Relaxed structures: P63/mmc Re(0001) on R-3m Ba3P2O8(0001)

4 cells of Re(0001) on 1 of Ba3P2O8(0001), with [1-210] along [1-210]; the film is strained by +1.3% and +1.3% in the plane and −0.7% along its normal. The learned potential PET-MAD placed the film on the substrate, for up to three pairs of terminations. DFT then relaxed up to 6 Å on each side of the interface, with the rest of the substrate held and the rest of the film rigid, and the same atoms of each slab alone.

The interface (Ba9O24P6Re24), relaxed in r2SCAN+rVV10:
63
Lattice="5.575 0 0 -2.7875 4.8281 0 0 0 46.08" pbc="T T F"
Ba -2.787 4.827 6.922
O 2.78 0.162 7.349
O 1.535 2.341 7.356
O 4.044 2.331 7.357
P 2.786 1.609 7.892
O 2.785 1.602 9.435
Ba 0.001 3.222 9.393
O -2.787 4.827 9.447
P 0 0 10.987
O 0 1.455 11.509
O -1.528 4.101 11.509
O 1.528 4.101 11.509
Ba 2.787 1.609 12.049
Ba 0 3.219 13.775
O 1.26 0.727 14.315
O 4.315 0.727 14.315
O 2.788 3.373 14.315
P 0 0 14.845
O 0 0 16.379
Ba 2.787 1.609 16.395
O 0 3.219 16.412
P 0 3.219 17.946
O -1.26 2.491 18.476
O 1.26 2.491 18.476
O 0 4.673 18.476
Ba 0 0 19.016
Ba 2.787 1.609 20.742
O 0.003 1.752 21.242
O -1.268 3.953 21.224
O 1.272 3.951 21.268
P -0.007 3.217 21.743
O -0.049 3.212 23.27
Ba 0.041 0.004 23.46
O 2.736 1.604 23.517
P 2.797 1.61 25.066
O 1.549 0.882 25.631
O 4.073 0.883 25.553
O 2.811 3.069 25.586
Ba 0.023 3.221 25.738
Re 1.427 0.811 28.267
Re 4.218 0.807 28.275
Re 2.818 3.224 28.275
Re 0.031 3.224 28.423
Re 0.035 0.005 30.356
Re 2.819 0.028 30.381
Re -1.381 2.408 30.382
Re 1.444 2.407 30.379
Re 1.42 0.811 32.68
Re 4.213 0.81 32.68
Re 0.028 3.227 32.674
Re 2.815 3.228 32.679
Re 0.021 0.011 34.805
Re 2.809 0.011 34.805
Re -1.373 2.425 34.805
Re 1.415 2.425 34.805
Re 1.415 0.817 37.056
Re 4.202 0.817 37.056
Re 0.021 3.231 37.056
Re 2.808 3.231 37.056
Re 0.021 0.012 39.14
Re 2.808 0.012 39.14
Re -1.373 2.426 39.14
Re 1.414 2.426 39.14

The strained slab of P63/mmc Re(0001) alone (Re24), relaxed in r2SCAN+rVV10:
24
Lattice="5.575 0 0 -2.7875 4.8281 0 0 0 24" pbc="T T F"
Re 1.404 0.804 6.599
Re 4.192 0.804 6.599
Re 0.01 3.218 6.599
Re 2.798 3.218 6.599
Re 0.007 0.002 8.661
Re 2.794 0.002 8.661
Re -1.387 2.416 8.661
Re 1.4 2.416 8.661
Re 1.421 0.794 10.964
Re 4.209 0.794 10.964
Re 0.027 3.208 10.964
Re 2.815 3.208 10.964
Re -1.372 2.407 13.091
Re 1.415 2.407 13.091
Re -2.766 4.821 13.091
Re 0.022 4.821 13.091
Re 1.415 0.798 15.342
Re 4.203 0.798 15.342
Re 0.021 3.212 15.342
Re 2.809 3.212 15.342
Re -1.373 2.407 17.426
Re 1.415 2.407 17.426
Re -2.767 4.821 17.426
Re 0.021 4.821 17.426
